Relaxed surfaces of AgTa2Pd9 (I4/mmm)

Miller indices refer to the conventional cell with roughly a = 3.9 Å, c = 23.9 Å. A slab's termination, or an adsorbate's site, needn't be the most stable one. Unless it was free, the lattice is the bulk crystal's, which may come from another functional.

A (001) slab (1 Ag, 9 Pd and 2 Ta atoms), relaxed in r2SCAN with the first 4 atoms held:
12
Lattice="3.9429 0 0 0 3.9429 0 0 0 24.6569" pbc="T T F"
Pd 1.971 0 11.298
Pd 0 1.971 11.298
Ta 0 0 13.285
Pd 1.971 1.971 13.278
Pd 1.971 0 7.485
Pd 0 1.971 7.485
Pd 0 0 9.304
Ta 1.971 1.971 9.329
Pd 1.971 0 15.142
Pd 0 1.971 15.142
Pd 0 0 17.146
Ag 1.971 1.971 17.205
